Relaxed structures: P63/mcm Hf5Al3N(10-11) on Fm-3m Al(100)

2 cells of Hf5Al3N(10-11) on 19 of Al(100), with [11-2-3] along [015]; the film is strained by +3.6% and +0.9% in the plane and −1.3% along its normal. The learned potential PET-MAD placed the film on the substrate, for up to three pairs of terminations. DFT then relaxed up to 6 Å on each side of the interface, with the rest of the substrate held and the rest of the film rigid, and the same atoms of each slab alone.

The interface (150 Al, 60 Hf and 12 N atoms), relaxed in r2SCAN+rVV10:
222
Lattice="-8.4381 -5.6254 0 5.6254 -14.0635 0 0 0 38.4" pbc="T T F"
Al -1.409 -18.286 7.219
Al -4.221 -15.473 7.219
Al -1.409 -15.473 7.219
Al 1.404 -15.473 7.219
Al -4.221 -12.661 7.219
Al -1.409 -12.661 7.219
Al 1.404 -12.661 7.219
Al 4.217 -12.661 7.219
Al -4.221 -9.848 7.219
Al -1.409 -9.848 7.219
Al 1.404 -9.848 7.219
Al -7.034 -7.035 7.219
Al -4.221 -7.035 7.219
Al -1.409 -7.035 7.219
Al 1.404 -7.035 7.219
Al -4.221 -4.222 7.219
Al -1.409 -4.223 7.219
Al 1.404 -4.223 7.219
Al -1.409 -1.41 7.219
Al -2.815 -16.878 9.249
Al -0.003 -16.878 9.249
Al -2.815 -14.065 9.249
Al -0.003 -14.065 9.249
Al 2.81 -14.065 9.249
Al -5.628 -11.252 9.249
Al -2.815 -11.252 9.249
Al -0.003 -11.252 9.249
Al 2.81 -11.252 9.249
Al -5.628 -8.44 9.249
Al -2.815 -8.44 9.249
Al -0.003 -8.44 9.249
Al 2.81 -8.44 9.249
Al -5.628 -5.627 9.249
Al -2.815 -5.627 9.249
Al -0.003 -5.627 9.249
Al -2.815 -2.814 9.249
Al -0.003 -2.814 9.249
Al -0.003 -0.002 9.249
Al -1.407 -18.283 11.263
Al -4.219 -15.47 11.263
Al -1.407 -15.47 11.263
Al 1.406 -15.47 11.263
Al -4.219 -12.657 11.263
Al -1.407 -12.657 11.263
Al 1.406 -12.657 11.263
Al 4.219 -12.657 11.263
Al -4.219 -9.845 11.263
Al -1.407 -9.845 11.263
Al 1.406 -9.845 11.263
Al -7.032 -7.032 11.263
Al -4.219 -7.032 11.263
Al -1.407 -7.032 11.263
Al 1.406 -7.032 11.263
Al -4.219 -4.219 11.263
Al -1.407 -4.219 11.263
Al 1.406 -4.219 11.263
Al -1.407 -1.407 11.263
Al -0.011 -16.882 13.226
Al -2.848 -14.06 13.248
Al 2.821 -14.039 13.228
Al -0.039 -11.228 13.247
Al -5.573 -5.652 13.233
Al -8.413 -5.617 13.201
Al -2.838 -2.82 13.184
Al 0.07 -2.812 13.179
Al -2.873 -16.885 13.319
Al -0.046 -14.072 13.267
Al -5.638 -11.252 13.301
Al 2.792 -11.257 13.275
Al -2.836 -11.235 13.283
Al -5.568 -8.481 13.273
Al -0.016 -8.443 13.276
Al 2.822 -8.431 13.25
Al -2.791 -5.649 13.301
Al 0.001 -5.648 13.265
Al -2.831 -8.409 13.381
Al -1.413 -1.363 14.994
Al 1.389 -12.688 15.139
Al -6.901 -7.099 15.104
Al -1.285 -4.113 15.102
Al -1.446 -18.359 15.158
Al -1.421 -15.503 15.221
Al -4.199 -4.186 15.171
Al -4.318 -15.618 15.344
Al 1.394 -15.403 15.26
Al -4.273 -12.666 15.269
Al -1.491 -12.685 15.318
Al -1.464 -9.784 15.304
Al 1.444 -9.758 15.251
Al 1.368 -7.011 15.283
Al -4.248 -9.909 15.388
Al 1.44 -4.218 15.416
Al -1.365 -6.963 15.529
Al -4.126 -7.078 15.637
Al 4.115 -12.696 15.788
Al 0.119 -11.256 16.913
Al -0.033 -16.912 17.015
Al 0.005 -0.778 17.048
Al -2.921 -14.306 17.098
Al -2.488 -5.058 17.122
Al -2.657 -2.466 17.087
Al -5.75 -5.538 17.265
Al 2.758 -8.198 17.355
Al -0.13 -8.555 17.509
Al -2.388 -17.983 17.681
Al -2.888 -9.416 17.742
Al 1.226 -5.746 17.698
Al 1.977 -12.997 17.755
Al -5.738 -8.841 17.784
Al -0.14 -3.352 17.932
Al -2.126 -11.985 18.084
Hf 3.653 -10.795 18.338
Al -4.696 -11.347 18.389
Al 1.074 -15.245 18.635
Hf -3.684 -6.872 18.631
Al -0.933 -6.265 19.029
Al -2.034 -15.898 19.064
Al 3.987 -15.1 19.11
Hf -7.018 -6.899 19.548
Hf 0.139 -11.084 19.646
N -0.454 -2.573 19.747
Hf -0.104 -17.745 19.791
Hf -3.67 -13.76 19.793
Hf 1.34 -7.798 19.834
Hf -2.36 -3.924 19.785
N -1.587 -12.389 19.866
Al -1.588 -8.746 20.067
Al -3.069 -18.578 20.17
Hf -4.511 -8.866 20.535
Hf 2.527 -12.995 20.604
Hf 0.672 -4.335 20.605
Hf -0.658 -14.109 20.762
Al 1.791 -15.859 20.944
Al -5.263 -11.614 20.867
Al 2.598 -10.119 20.956
Al -4.557 -5.976 21.069
Hf -2.448 -11.625 21.68
Hf -3.127 -16.189 21.817
N -2.766 -13.919 21.788
Hf -1.744 -6.355 21.793
N -1.391 -4.121 21.753
Hf -1.039 -1.848 21.762
Hf 0.211 -9.227 22.267
Al -6.66 -7.887 22.307
Hf -6.867 -4.979 22.292
Al 0.413 -12.089 22.392
Al -0.34 -16.374 22.616
Al 1.072 -6.517 22.58
Hf -4.855 -13.773 22.799
Hf -3.471 -3.953 22.821
Al 4.439 -13.214 22.93
Al -2.575 -8.992 22.903
Hf -5.159 -10.154 23.123
Hf 1.873 -14.373 23.165
Hf -0.39 -4.271 23.736
N -3.745 -15.463 23.83
Hf -1.801 -14.1 23.765
N -2.343 -5.628 23.831
Hf 2.739 -11.159 23.917
Hf -4.309 -6.958 23.927
Al -3.535 -11.974 24.533
Hf -0.885 -10.754 24.51
Hf -7.917 -6.535 24.51
Al -2.128 -2.13 24.533
Hf -2.691 -17.159 24.874
Al 1.35 -8.887 24.875
Hf -1.285 -7.314 24.874
Al -5.682 -4.668 24.875
Hf 0.681 -15.94 25.245
Al 0.622 -13.076 25.248
Al -6.41 -8.857 25.248
Hf 2.087 -6.096 25.245
Hf -4.382 -14.686 25.855
Hf -2.976 -4.841 25.855
N 3.693 -11.34 25.957
N -3.338 -7.121 25.957
Hf 3.337 -13.618 26.057
Hf -3.695 -9.399 26.057
Al -1.686 -15.217 26.589
Al -0.279 -5.373 26.589
Hf -1.738 -12.365 26.663
Hf -0.332 -2.52 26.663
Hf 1.616 -11.108 27.014
Hf -5.415 -6.889 27.014
Al -0.992 -9.628 27.208
Al -8.024 -5.409 27.208
Al -4.536 -12.149 27.371
Al -3.13 -2.304 27.371
Hf -0.273 -17.515 27.497
Hf 1.134 -7.67 27.497
Hf -3.783 -17.136 27.967
Hf 0.731 -14.198 28.041
N 2.686 -12.861 28.044
Hf -6.301 -9.979 28.041
N -4.345 -8.642 28.044
Hf -2.377 -7.292 27.967
Hf -2.749 -13.963 28.832
Hf -1.343 -4.118 28.832
Al 2.948 -9.421 28.891
Al -4.084 -5.202 28.891
Hf 3.77 -14.556 29.162
Hf -3.262 -10.337 29.162
Al -0.654 -11.913 29.278
Al 0.752 -2.069 29.278
Hf 0.294 -9.347 29.833
Hf -6.738 -5.127 29.833
Al -1.461 -16.387 29.874
Al -0.055 -6.543 29.874
Hf 2.181 -12.146 29.993
Hf -4.85 -7.927 29.993
Hf 1.547 -16.58 30.088
Hf -5.485 -12.361 30.088
N 1.66 -14.387 30.161
N -5.372 -10.168 30.161
Al 4.876 -12.486 30.835
Al -2.155 -8.267 30.835
Hf -0.255 -14.095 30.945
Hf 1.151 -4.251 30.945
Hf -3.814 -15.305 31.101
Hf -2.408 -5.461 31.101
Al -2.811 -12.522 31.222
Al -1.404 -2.678 31.222

The strained slab of P63/mcm Hf5Al3N(10-11) alone (36 Al, 60 Hf and 12 N atoms), relaxed in r2SCAN+rVV10:
108
Lattice="-8.4381 -5.6254 0 5.6254 -14.0635 0 0 0 25.6" pbc="T T F"
Hf 3.674 -11.001 6.543
Hf -3.356 -6.783 6.544
Al -2.122 -15.994 6.685
Al -0.714 -6.151 6.686
Hf 0.183 -11.136 7.483
Hf -6.853 -6.92 7.482
Al -2.918 -18.538 7.611
Hf -3.766 -13.884 7.595
Al -1.512 -8.694 7.614
Hf -2.356 -4.037 7.594
N -1.368 -12.444 7.687
N 0.033 -2.602 7.684
Hf -0.056 -17.603 7.777
Hf 1.351 -7.761 7.776
Al 1.902 -15.714 8.225
Al -5.131 -11.496 8.227
Hf -0.76 -14.234 8.486
Hf 2.787 -12.884 8.534
Hf -4.247 -8.666 8.532
Hf 0.647 -4.388 8.486
Al 2.511 -10.078 8.823
Al -4.521 -5.858 8.821
Hf -2.424 -11.666 9.359
Hf -1.018 -1.821 9.36
N -2.811 -13.959 9.496
N -1.405 -4.115 9.496
Hf -3.225 -16.268 9.578
Hf -1.819 -6.422 9.578
Hf 0.062 -9.232 9.984
Hf -6.972 -5.013 9.982
Al 0.394 -12.121 10.153
Al -6.637 -7.901 10.152
Al -0.422 -16.441 10.421
Al 0.986 -6.595 10.42
Hf -4.879 -13.739 10.557
Hf -3.472 -3.894 10.556
Hf 1.757 -14.509 10.75
Al 4.373 -13.303 10.848
Hf -5.273 -10.289 10.752
Al -2.658 -9.083 10.846
Hf -1.829 -14.138 11.495
Hf -0.423 -4.294 11.495
N -3.777 -15.477 11.583
N -2.371 -5.633 11.583
Hf 2.725 -11.181 11.697
Hf -4.306 -6.962 11.697
Al -3.54 -11.991 12.28
Hf -0.89 -10.771 12.257
Hf -7.922 -6.552 12.257
Al -2.133 -2.147 12.28
Hf -2.696 -17.176 12.621
Al 1.345 -8.904 12.622
Hf -1.289 -7.331 12.621
Al -5.687 -4.685 12.622
Hf 0.676 -15.957 12.992
Al 0.617 -13.093 12.995
Al -6.415 -8.874 12.995
Hf 2.083 -6.113 12.992
Hf -4.387 -14.703 13.602
Hf -2.981 -4.858 13.602
N 3.688 -11.357 13.704
N -3.343 -7.138 13.704
Hf 3.332 -13.635 13.804
Hf -3.699 -9.416 13.804
Al -1.69 -15.234 14.336
Al -0.284 -5.39 14.336
Hf -1.743 -12.382 14.41
Hf -0.337 -2.537 14.41
Hf 1.612 -11.125 14.762
Hf -5.42 -6.906 14.762
Al -0.997 -9.644 14.956
Al -8.028 -5.425 14.956
Al -4.541 -12.166 15.118
Al -3.135 -2.321 15.118
Hf -0.278 -17.532 15.244
Hf 1.129 -7.687 15.244
Hf -3.788 -17.153 15.714
Hf -2.381 -7.309 15.714
Hf 0.726 -14.215 15.788
N 2.681 -12.878 15.792
Hf -6.306 -9.996 15.788
N -4.35 -8.659 15.792
Hf -2.754 -13.979 16.579
Al 2.943 -9.438 16.638
Al -4.089 -5.219 16.638
Hf -1.347 -4.135 16.579
Hf 3.765 -14.573 16.91
Hf -3.266 -10.354 16.91
Al -0.659 -11.93 17.025
Al 0.747 -2.086 17.025
Al -1.466 -16.404 17.621
Hf 0.289 -9.363 17.58
Al -0.06 -6.559 17.621
Hf -6.743 -5.144 17.58
Hf 2.177 -12.163 17.74
Hf -4.855 -7.944 17.74
Hf 1.542 -16.597 17.835
Hf -5.489 -12.378 17.835
N 1.655 -14.404 17.908
N -5.376 -10.184 17.908
Al 4.871 -12.503 18.582
Al -2.16 -8.284 18.582
Hf -0.26 -14.112 18.692
Hf 1.146 -4.268 18.692
Hf -3.819 -15.322 18.848
Hf -2.413 -5.478 18.848
Al -2.815 -12.539 18.97
Al -1.409 -2.695 18.97
